Relaxed surfaces of SbRbAl2Te2 (P-4m2)

Miller indices refer to the conventional cell with roughly a = 4.2 Å, c = 10.6 Å. A slab's termination, or an adsorbate's site, needn't be the most stable one. Unless it was free, the lattice is the bulk crystal's, which may come from another functional.

A (001) slab (4 Al, 2 Rb, 2 Sb and 4 Te atoms), relaxed in r2SCAN+rVV10:
12
Lattice="5.9694 0 0 0 5.9694 0 0 0 26.4033" pbc="T T F"
Rb 0 0 8.259
Te 2.985 0 10.038
Te 0 2.985 10.038
Al 4.432 1.538 11.624
Al 1.538 4.432 11.624
Sb 0 0 13.131
Sb 2.985 2.985 13.272
Al 1.447 1.447 14.779
Al 4.522 4.522 14.779
Te 2.985 0 16.366
Te 0 2.985 16.366
Rb 2.985 2.985 18.144

A (110) slab (10 Al, 5 Rb, 5 Sb and 10 Te atoms), relaxed in r2SCAN+rVV10:
30
Lattice="5.9694 0 0 0 10.5033 0 0 0 30.8235" pbc="T T F"
Rb 2.807 4.858 8.543
Sb 2.958 0.132 9.005
Te 5.779 3.137 9.196
Te 0.293 7.442 9.257
Al 4.482 8.965 10.28
Al 4.309 1.711 10.656
Al 1.54 9.261 10.709
Rb 5.967 5.207 12.133
Te 3.11 7.603 12.227
Sb 5.87 0.165 12.297
Te 2.939 3.202 12.398
Al 1.521 1.619 13.863
Al 4.572 9.062 13.933
Te 0.093 7.394 15.304
Sb 2.936 0 15.412
Rb 3.092 5.252 15.412
Te 0.093 3.109 15.519
Al 4.572 1.442 16.89
Al 1.521 8.884 16.961
Te 2.939 7.301 18.425
Sb 5.87 10.339 18.527
Te 3.11 2.9 18.597
Rb 5.967 5.296 18.691
Al 1.54 1.242 20.115
Al 4.309 8.792 20.168
Al 4.482 1.539 20.544
Te 0.293 3.061 21.567
Te 5.779 7.366 21.628
Sb 2.958 10.371 21.818
Rb 2.807 5.645 22.281

A (114) slab (12 Al, 6 Rb, 6 Sb and 12 Te atoms), relaxed in r2SCAN+rVV10:
36
Lattice="5.9694 0 0 0 15.9014 0 0 0 26.4717" pbc="T T F"
Te 0.244 2.74 7.725
Sb 0.14 7.063 7.772
Rb 5.965 14.999 8.15
Al 4.963 4.854 8.504
Te 5.602 11.361 8.46
Al 4.725 9.053 8.797
Te 3.05 0.331 9.833
Al 1.553 2.485 9.986
Sb 2.968 4.698 10.199
Al 1.33 6.811 10.176
Rb 2.767 12.547 10.248
Te 2.798 8.967 10.534
Te 5.931 14.056 11.898
Al 4.438 0.303 12.088
Sb 0.007 2.448 12.167
Rb 5.842 10.469 12.287
Al 4.436 4.593 12.399
Te 5.925 6.762 12.463
Te 2.941 11.81 14.009
Al 1.451 13.979 14.072
Rb 2.858 8.103 14.184
Sb 2.991 0.223 14.305
Al 1.454 2.368 14.384
Te 2.946 4.516 14.573
Te 5.783 9.606 15.938
Rb 5.751 6.026 16.223
Al 4.315 11.761 16.296
Sb 5.953 13.874 16.273
Al 4.538 0.186 16.486
Te 0.066 2.34 16.638
Al 1.741 9.519 17.674
Te 2.617 7.211 18.012
Al 1.978 13.718 17.968
Rb 2.98 3.573 18.321
Sb 3.125 11.509 18.7
Te 3.229 15.833 18.747

A (001) slab (8 Al, 4 Rb, 4 Sb and 8 Te atoms), relaxed in r2SCAN+rVV10 with the first 14 atoms held:
24
Lattice="5.9694 0 0 0 5.9694 0 0 0 36.9066" pbc="T T F"
Sb 0 0 13.202
Sb 2.985 2.985 13.202
Al 1.492 1.492 14.742
Al 4.477 4.477 14.742
Te 2.985 0 16.303
Te 0 2.985 16.303
Rb 0 0 18.453
Rb 2.985 2.985 18.453
Te 2.985 0 20.603
Te 0 2.985 20.603
Al 4.477 1.492 22.165
Al 1.492 4.477 22.165
Sb 0 0 23.705
Sb 2.985 2.985 23.705
Rb 0 0 8.248
Te 2.985 0 10.033
Te 0 2.985 10.033
Al 4.463 1.507 11.62
Al 1.507 4.463 11.62
Al 1.478 1.478 25.287
Al 4.491 4.491 25.287
Te 2.985 0 26.874
Te 0 2.985 26.874
Rb 2.985 2.985 28.659
